Relaxed structures from a DFT study of SiCl4 adsorbed on fluorinated bixbyite In2O3(111), with 3.4 bridging F per nm²

They can include metastable forms and reference structures, such as a clean host or a free molecule. Learned potentials proposed many of the starting structures, and made any amorphous part.

A slab (Cl4F12In48O66Si), relaxed in r2SCAN+rVV10 with the first 43 atoms held:
131
Lattice="14.3236 0 0 -7.1618 12.4046 0 0 0 30" pbc="T T F"
F 4.151 0.143 5.001
F 12.12 3.526 5
F 5.206 8.733 5
F -0.077 6.39 5.285
F 1.662 9.144 5.285
F -1.592 9.274 5.285
O 3.451 6.006 5.653
O -3.689 6.41 5.653
O 0.231 12.391 5.653
O 8.844 3.03 5.839
O 5.36 3.228 5.839
O 7.274 6.145 5.839
O 10.521 0.148 5.889
O 2.026 3.216 5.889
O 8.93 9.039 5.889
In -1.907 5.341 6.19
In 3.485 8.084 6.189
In -1.586 11.382 6.19
In 3.672 1.929 6.34
In 7.034 1.99 6.258
In 10.812 2.217 6.339
In 9.079 5.097 6.258
In 5.365 5.315 6.258
In 6.994 8.256 6.339
In -0.003 8.269 6.433
In 1.715 5.209 6.535
In -3.512 8.311 6.535
In 1.789 11.287 6.535
In 0.351 2.24 6.654
In -5.401 10.977 6.654
In 5.042 11.591 6.654
O 1.878 0.639 6.799
O 12.827 1.309 6.797
O 6.772 10.455 6.797
O -0.246 4.362 7.107
O 3.502 10.012 7.106
O -3.265 10.432 7.107
O 5.278 0.785 7.202
O 11.001 4.179 7.202
O 5.2 7.438 7.201
O -1.668 7.31 7.318
O 1.661 7.307 7.317
O -0.001 10.191 7.318
O 7.333 2.266 8.337
O 5.502 4.982 8.342
O 8.741 5.226 8.364
O 10.532 1.852 8.542
O 3.477 2.373 8.508
O 7.468 8.199 8.577
O 1.942 4.883 8.703
O -3.918 8.261 8.72
O 1.964 11.617 8.702
O 0.287 2.025 8.82
O -5.576 11.154 8.803
O 5.252 11.645 8.825
In 2.062 0.883 9.129
In 12.533 1.348 9.135
In 6.886 10.187 9.149
In 5.427 1.309 9.202
In 10.483 4.037 9.22
In 5.602 7.067 9.213
In 0.001 4.136 9.296
In 3.569 10.323 9.304
In -3.569 10.356 9.258
In 8.744 1.167 9.448
In 7.188 4.148 9.405
In 3.84 4.236 9.447
In 1.797 6.921 9.467
In -2.049 7.401 9.476
In 0.241 10.441 9.484
In 8.924 6.989 9.578
O -0.291 6.243 9.786
O 1.89 9.017 9.793
O -1.638 9.51 9.823
O 3.901 0.015 9.887
O -1.93 3.389 9.92
O 5.188 9.039 9.924
O 6.867 0.012 10.067
O 3.788 6.425 10.115
O 10.841 5.922 10.175
O 5.577 3.086 10.338
O 8.893 3.368 10.483
O 7.061 6.068 10.465
O 12.649 0.926 11.261
O 1.643 0.988 11.261
O -4.02 10.283 11.309
O 7.164 10.474 11.286
O 9.112 0.753 11.433
O 0.275 3.909 11.472
O 3.339 4.09 11.461
O 3.621 10.636 11.504
O 9.111 7.382 11.718
O 1.518 6.965 11.804
O -1.834 7.583 11.842
O 0.315 10.144 11.837
In -0.287 5.989 11.971
In 2.093 9.089 11.986
In 14.321 -0.001 12.128
In -1.69 2.998 12.077
In 5.367 9.413 12.09
In -1.967 9.65 12.071
In -3.702 12.365 12.051
In 3.509 6.055 12.309
In -3.503 6.299 12.341
In 0.108 12.294 12.258
In 10.845 0.133 12.438
In 1.89 2.928 12.426
In 5.198 3.146 12.423
In 8.887 2.697 12.493
In 8.792 9.368 12.467
O 6.917 1.965 12.636
In 7.24 6.346 12.561
O 3.803 8.129 12.74
O -1.853 11.614 12.69
O -1.941 4.974 12.751
O 5.48 5.226 12.866
O 3.625 1.846 12.999
O 10.895 2.196 12.962
O 6.957 8.374 13.025
O 8.926 4.845 13.236
F 0.012 1.89 13.291
F -5.573 11.475 13.302
F 5.499 11.489 13.306
F -3.623 9.291 13.537
F 2.124 4.781 13.602
F 1.944 11.862 13.604
Cl 10.113 6.93 14.701
Si 9.107 4.822 14.906
Cl 8.28 2.8 15.132
Cl 7.491 5.749 15.811
Cl 10.809 4.264 15.916

A slab (Cl4F12In48O66Si), relaxed in r2SCAN+rVV10 with the first 43 atoms held:
131
Lattice="14.3236 0 0 -7.1618 12.4046 0 0 0 30" pbc="T T F"
F 4.151 0.143 5.001
F 12.12 3.526 5
F 5.206 8.733 5
F -0.077 6.39 5.285
F 1.662 9.144 5.285
F -1.592 9.274 5.285
O 3.451 6.006 5.653
O -3.689 6.41 5.653
O 0.231 12.391 5.653
O 8.844 3.03 5.839
O 5.36 3.228 5.839
O 7.274 6.145 5.839
O 10.521 0.148 5.889
O 2.026 3.216 5.889
O 8.93 9.039 5.889
In -1.907 5.341 6.19
In 3.485 8.084 6.189
In -1.586 11.382 6.19
In 3.672 1.929 6.34
In 7.034 1.99 6.258
In 10.812 2.217 6.339
In 9.079 5.097 6.258
In 5.365 5.315 6.258
In 6.994 8.256 6.339
In -0.003 8.269 6.433
In 1.715 5.209 6.535
In -3.512 8.311 6.535
In 1.789 11.287 6.535
In 0.351 2.24 6.654
In -5.401 10.977 6.654
In 5.042 11.591 6.654
O 1.878 0.639 6.799
O 12.827 1.309 6.797
O 6.772 10.455 6.797
O -0.246 4.362 7.107
O 3.502 10.012 7.106
O -3.265 10.432 7.107
O 5.278 0.785 7.202
O 11.001 4.179 7.202
O 5.2 7.438 7.201
O -1.668 7.31 7.318
O 1.661 7.307 7.317
O -0.001 10.191 7.318
O 7.336 2.268 8.342
O 5.503 4.978 8.344
O 8.739 5.226 8.364
O 10.523 1.855 8.547
O 3.483 2.366 8.509
O 7.47 8.198 8.582
O 1.946 4.882 8.693
O -3.92 8.262 8.729
O 1.954 11.626 8.706
O 0.292 2.019 8.816
O -5.57 11.149 8.803
O 5.246 11.647 8.818
In 2.065 0.878 9.129
In 12.533 1.347 9.125
In 6.881 10.189 9.139
In 5.426 1.307 9.201
In 10.481 4.037 9.219
In 5.602 7.069 9.217
In 0.009 4.133 9.286
In 3.56 10.327 9.3
In -3.569 10.351 9.266
In 3.84 4.232 9.443
In 7.188 4.152 9.414
In 8.74 1.174 9.465
In 1.796 6.925 9.46
In -2.043 7.401 9.473
In 0.236 10.455 9.495
In 8.921 6.983 9.59
O -0.287 6.24 9.775
O 1.88 9.023 9.793
O -1.637 9.512 9.83
O 3.904 0.006 9.892
O -1.926 3.389 9.896
O 5.178 9.044 9.912
O 6.861 0.025 10.098
O 3.783 6.425 10.103
O 10.843 5.925 10.164
O 5.59 3.071 10.351
O 8.895 3.402 10.507
O 7.059 6.074 10.471
O 12.658 0.92 11.244
O 1.65 0.976 11.261
O -3.999 10.273 11.338
O 7.165 10.486 11.262
O 3.315 4.073 11.438
O 9.092 0.796 11.457
O 0.283 3.894 11.451
O 3.608 10.655 11.495
O 1.516 6.967 11.793
O 9.114 7.35 11.751
O -1.817 7.574 11.834
O 0.315 10.163 11.849
In -1.671 2.988 12.047
In -0.274 5.974 11.958
In 2.084 9.095 11.985
In 5.35 9.427 12.074
In -1.963 9.633 12.081
In -3.696 12.361 12.055
In 7.162 12.398 12.125
In 3.49 6.05 12.289
In -3.494 6.29 12.325
In 0.105 12.325 12.293
In 10.838 0.151 12.425
In 1.89 2.914 12.419
In 5.195 3.143 12.428
In 8.772 9.356 12.438
In 8.907 2.764 12.527
In 7.209 6.331 12.585
O -1.927 4.958 12.71
O 3.791 8.135 12.726
O -1.857 11.597 12.721
O 6.942 2.006 12.763
O 5.421 5.218 12.813
O 10.921 2.21 12.939
O 3.629 1.838 13.002
O 6.938 8.391 12.973
F 0.024 1.88 13.287
O 8.858 4.902 13.333
F -5.566 11.453 13.299
F 5.496 11.495 13.294
F -3.679 9.04 13.517
F 2.091 4.774 13.582
F 1.948 11.892 13.62
Cl 10.609 6.427 14.871
Si 8.97 4.979 15.063
Cl 8.785 2.84 15.195
Cl 7.184 6.087 15.291
Cl 9.384 4.992 17.155

A slab (Cl4F12In48O66Si), relaxed in r2SCAN+rVV10 with the first 43 atoms held:
131
Lattice="14.3236 0 0 -7.1618 12.4046 0 0 0 30" pbc="T T F"
F 4.151 0.143 5.001
F 12.12 3.526 5
F 5.206 8.733 5
F -0.077 6.39 5.285
F 1.662 9.144 5.285
F -1.592 9.274 5.285
O 3.451 6.006 5.653
O -3.689 6.41 5.653
O 0.231 12.391 5.653
O 8.844 3.03 5.839
O 5.36 3.228 5.839
O 7.274 6.145 5.839
O 10.521 0.148 5.889
O 2.026 3.216 5.889
O 8.93 9.039 5.889
In -1.907 5.341 6.19
In 3.485 8.084 6.189
In -1.586 11.382 6.19
In 3.672 1.929 6.34
In 7.034 1.99 6.258
In 10.812 2.217 6.339
In 9.079 5.097 6.258
In 5.365 5.315 6.258
In 6.994 8.256 6.339
In -0.003 8.269 6.433
In 1.715 5.209 6.535
In -3.512 8.311 6.535
In 1.789 11.287 6.535
In 0.351 2.24 6.654
In -5.401 10.977 6.654
In 5.042 11.591 6.654
O 1.878 0.639 6.799
O 12.827 1.309 6.797
O 6.772 10.455 6.797
O -0.246 4.362 7.107
O 3.502 10.012 7.106
O -3.265 10.432 7.107
O 5.278 0.785 7.202
O 11.001 4.179 7.202
O 5.2 7.438 7.201
O -1.668 7.31 7.318
O 1.661 7.307 7.317
O -0.001 10.191 7.318
O 7.312 2.248 8.328
O 5.449 4.945 8.328
O 8.716 5.21 8.328
O 10.553 1.845 8.534
O 3.48 2.34 8.534
O 7.445 8.218 8.534
O 1.932 4.873 8.707
O -3.911 8.291 8.708
O 1.971 11.643 8.708
O 0.293 2.022 8.834
O -5.561 11.136 8.834
O 5.259 11.649 8.834
In 2.059 0.867 9.149
In 12.539 1.351 9.149
In 6.88 10.184 9.148
In 5.42 1.287 9.207
In 10.494 4.052 9.207
In 5.563 7.064 9.206
In 0 4.141 9.314
In -3.579 10.331 9.314
In 3.571 10.335 9.314
In 7.159 4.134 9.368
In 8.757 1.204 9.461
In 3.822 4.215 9.461
In 1.781 6.921 9.474
In 8.898 6.983 9.461
In -2.062 7.399 9.474
In 0.273 10.487 9.474
O -0.297 6.249 9.794
O 1.894 9.024 9.794
O -1.605 9.534 9.794
O -1.926 3.393 9.924
O 5.181 9.041 9.924
O -3.264 12.373 9.924
O 6.88 0.049 10.12
O 10.836 5.935 10.12
O 3.761 6.418 10.119
O 5.598 3.041 10.38
O 8.887 3.328 10.38
O 6.993 6.033 10.38
O 1.661 0.966 11.295
O 12.652 0.957 11.295
O 7.164 10.479 11.294
O 9.126 0.846 11.462
O 0.251 3.932 11.523
O 3.328 4.075 11.462
O 9.023 7.482 11.463
O -3.885 10.217 11.523
O 3.626 10.657 11.523
O 1.493 6.966 11.822
O -1.879 7.626 11.822
O 0.378 10.216 11.822
In -0.356 6.037 11.987
In 2.107 9.079 11.986
In -1.759 9.691 11.987
In -1.712 3.053 12.087
In 5.37 9.397 12.087
In -3.665 12.358 12.087
In 14.321 -0.001 12.163
In 7.333 0.015 12.312
In 3.505 6.043 12.312
In 10.64 6.344 12.313
In 10.839 0.18 12.443
In 1.895 2.924 12.443
In 8.743 9.298 12.443
In 8.962 2.957 12.46
In 5.239 3.162 12.459
In 7.277 6.283 12.459
O -2.042 5.04 12.726
O 3.814 8.118 12.725
O -1.78 11.65 12.726
O 7.056 2.117 12.878
O 8.958 5.053 12.877
O 5.464 5.232 12.877
O 3.663 1.845 13.013
O 10.89 2.251 13.013
O 6.925 8.307 13.013
F 0.06 1.88 13.331
F -5.567 11.409 13.331
F 5.499 11.518 13.331
F 2.185 4.748 13.649
F -4.146 8.135 13.649
F 1.953 11.924 13.649
Cl -0.548 6.442 15.088
Cl 1.854 8.711 15.089
Cl -1.312 9.657 15.088
Si -0.002 8.27 15.777
Cl -0.003 8.27 17.787

A slab (Cl4F12In48O66Si), relaxed in r2SCAN+rVV10 with the first 43 atoms held:
131
Lattice="14.3236 0 0 -7.1618 12.4046 0 0 0 30" pbc="T T F"
F 4.151 0.143 5.001
F 12.12 3.526 5
F 5.206 8.733 5
F -0.077 6.39 5.285
F 1.662 9.144 5.285
F -1.592 9.274 5.285
O 3.451 6.006 5.653
O -3.689 6.41 5.653
O 0.231 12.391 5.653
O 8.844 3.03 5.839
O 5.36 3.228 5.839
O 7.274 6.145 5.839
O 10.521 0.148 5.889
O 2.026 3.216 5.889
O 8.93 9.039 5.889
In -1.907 5.341 6.19
In 3.485 8.084 6.189
In -1.586 11.382 6.19
In 3.672 1.929 6.34
In 7.034 1.99 6.258
In 10.812 2.217 6.339
In 9.079 5.097 6.258
In 5.365 5.315 6.258
In 6.994 8.256 6.339
In -0.003 8.269 6.433
In 1.715 5.209 6.535
In -3.512 8.311 6.535
In 1.789 11.287 6.535
In 0.351 2.24 6.654
In -5.401 10.977 6.654
In 5.042 11.591 6.654
O 1.878 0.639 6.799
O 12.827 1.309 6.797
O 6.772 10.455 6.797
O -0.246 4.362 7.107
O 3.502 10.012 7.106
O -3.265 10.432 7.107
O 5.278 0.785 7.202
O 11.001 4.179 7.202
O 5.2 7.438 7.201
O -1.668 7.31 7.318
O 1.661 7.307 7.317
O -0.001 10.191 7.318
O 7.307 2.243 8.321
O 5.453 4.936 8.317
O 8.7 5.205 8.311
O 10.561 1.841 8.522
O 3.485 2.325 8.545
O 7.444 8.225 8.527
O 1.934 4.869 8.701
O -3.906 8.3 8.712
O 1.954 11.649 8.71
O 0.297 2.029 8.831
O 5.253 11.645 8.843
O -5.532 11.119 8.851
In 2.054 0.859 9.133
In 12.547 1.352 9.147
In 5.414 1.301 9.206
In 10.491 4.034 9.198
In 5.57 7.069 9.203
In 6.883 10.185 9.163
In -0.004 4.158 9.329
In -3.532 10.316 9.33
In 3.55 10.323 9.346
In 8.762 1.219 9.436
In 7.159 4.14 9.355
In 8.893 6.978 9.442
In 3.823 4.225 9.45
In 1.782 6.921 9.478
In -2.078 7.366 9.467
In 0.259 10.515 9.476
O -0.31 6.245 9.798
O 1.858 9.036 9.844
O -1.586 9.54 9.841
O -1.927 3.388 9.928
O 5.184 9.045 9.939
O -3.249 12.353 9.959
O 10.783 5.904 10.091
O 3.788 6.409 10.101
O 6.856 0.092 10.177
O 5.611 3.05 10.369
O 8.875 3.325 10.367
O 6.997 6.034 10.372
O 1.637 0.957 11.264
O 12.672 0.964 11.292
O 7.2 10.465 11.308
O 9.214 0.875 11.415
O 9.016 7.516 11.427
O 0.251 3.947 11.533
O 3.348 4.062 11.454
O 3.601 10.638 11.548
O 1.547 6.885 11.7
O -2.01 7.562 11.676
O -3.726 10.226 11.67
O 0.345 10.366 11.771
In -0.357 6.112 12.05
In -1.691 3.091 12.095
In 2.001 9.034 12.074
In 5.327 9.376 12.107
In -1.649 9.551 12.084
In -3.751 12.335 12.064
In 7.155 12.395 12.16
In 7.475 0.059 12.301
In 3.509 6.036 12.302
In 10.612 6.309 12.289
In 10.908 0.189 12.418
In 1.893 2.931 12.417
In 8.999 2.966 12.443
In 5.258 3.163 12.431
In 7.27 6.294 12.449
In 8.755 9.282 12.467
O -2.028 5.066 12.75
O 3.757 8.11 12.76
O 3.691 1.8 12.899
O 7.085 2.091 12.87
O 8.937 5.047 12.85
O 5.473 5.221 12.868
O 10.92 2.27 13.004
O 6.905 8.306 13.009
O -1.736 11.681 13.199
F 0.108 1.857 13.329
F -5.533 11.424 13.318
F 5.523 11.506 13.329
F 2.223 4.704 13.646
F 2.057 11.976 13.621
F -4.272 7.988 13.672
Cl -0.051 8.274 13.892
Si -1.837 11.627 14.839
Cl -2.972 10.006 15.284
Cl 0.01 11.441 15.626
Cl 4.465 0.847 15.673

A slab (Cl4F12In48O66Si), relaxed in r2SCAN+rVV10 with the first 43 atoms held:
131
Lattice="14.3236 0 0 -7.1618 12.4046 0 0 0 30" pbc="T T F"
F 4.151 0.143 5.001
F 12.12 3.526 5
F 5.206 8.733 5
F -0.077 6.39 5.285
F 1.662 9.144 5.285
F -1.592 9.274 5.285
O 3.451 6.006 5.653
O -3.689 6.41 5.653
O 0.231 12.391 5.653
O 8.844 3.03 5.839
O 5.36 3.228 5.839
O 7.274 6.145 5.839
O 10.521 0.148 5.889
O 2.026 3.216 5.889
O 8.93 9.039 5.889
In -1.907 5.341 6.19
In 3.485 8.084 6.189
In -1.586 11.382 6.19
In 3.672 1.929 6.34
In 7.034 1.99 6.258
In 10.812 2.217 6.339
In 9.079 5.097 6.258
In 5.365 5.315 6.258
In 6.994 8.256 6.339
In -0.003 8.269 6.433
In 1.715 5.209 6.535
In -3.512 8.311 6.535
In 1.789 11.287 6.535
In 0.351 2.24 6.654
In -5.401 10.977 6.654
In 5.042 11.591 6.654
O 1.878 0.639 6.799
O 12.827 1.309 6.797
O 6.772 10.455 6.797
O -0.246 4.362 7.107
O 3.502 10.012 7.106
O -3.265 10.432 7.107
O 5.278 0.785 7.202
O 11.001 4.179 7.202
O 5.2 7.438 7.201
O -1.668 7.31 7.318
O 1.661 7.307 7.317
O -0.001 10.191 7.318
O 5.46 4.918 8.333
O 8.712 5.152 8.34
O 7.321 2.216 8.363
O 3.505 2.356 8.538
O 7.464 8.19 8.515
O 10.525 1.833 8.589
O 1.917 4.902 8.699
O -3.917 8.276 8.696
O 1.96 11.658 8.724
O 0.297 2.039 8.825
O -5.564 11.137 8.819
O 5.277 11.652 8.808
In 2.059 0.877 9.117
In 12.542 1.346 9.139
In 6.887 10.173 9.124
In 5.434 1.269 9.227
In 10.491 4.022 9.206
In 5.583 7.049 9.202
In -0.008 4.165 9.3
In -3.588 10.325 9.304
In 3.579 10.307 9.272
In 7.157 4.095 9.39
In 3.795 4.247 9.421
In 8.905 6.953 9.444
In 1.771 6.974 9.494
In -2.071 7.401 9.468
In 0.269 10.47 9.492
In 8.744 1.166 9.598
O -0.3 6.266 9.789
O 1.9 9.054 9.83
O -1.624 9.541 9.789
O -1.919 3.393 9.922
O 5.219 9.018 9.887
O -3.285 12.379 9.889
O 10.825 5.909 10.107
O 3.759 6.436 10.09
O 6.911 0.056 10.187
O 8.899 3.267 10.443
O 6.998 5.992 10.378
O 5.641 2.996 10.479
O 1.639 1.002 11.256
O 12.669 0.964 11.275
O 7.188 10.481 11.259
O 3.724 10.717 11.346
O 3.25 4.136 11.409
O 9.006 7.463 11.44
O 0.254 3.976 11.504
O -3.941 10.2 11.48
O 8.996 0.868 11.775
O 1.485 7.028 11.823
O -1.918 7.616 11.772
O 0.323 10.161 11.798
In -0.351 6.088 11.982
In 5.389 9.425 12.046
In -1.848 9.677 12.009
In -3.744 12.386 12.049
In -1.648 3.075 12.082
In 2.157 9.257 12.126
In -7.152 12.402 12.126
In 3.446 6.151 12.283
In -3.672 6.366 12.301
In 10.92 0.143 12.434
In 1.84 2.959 12.44
In 4.995 3.338 12.434
In 7.274 6.304 12.446
In 8.726 9.291 12.413
In 0.128 12.201 12.443
In 9.171 3.035 12.505
O -1.892 11.69 12.566
O -2.019 5.063 12.733
O 3.832 8.19 12.704
O 5.396 5.345 12.847
O 8.983 5.083 12.887
O 3.588 1.895 13.005
O 11.004 2.226 13.029
O 6.923 8.318 12.992
F 0.04 1.909 13.303
F -5.542 11.462 13.291
F 5.585 11.491 13.296
F 2.211 4.774 13.628
F -4.193 8.111 13.626
F 2.655 11.195 13.571
Cl 7.004 2.358 13.705
O 0.19 11.681 14.479
Cl 1.35 8.81 14.828
Cl -1.813 9.374 14.793
Si -0.007 10.352 15.255
Cl 0.009 10.537 17.267
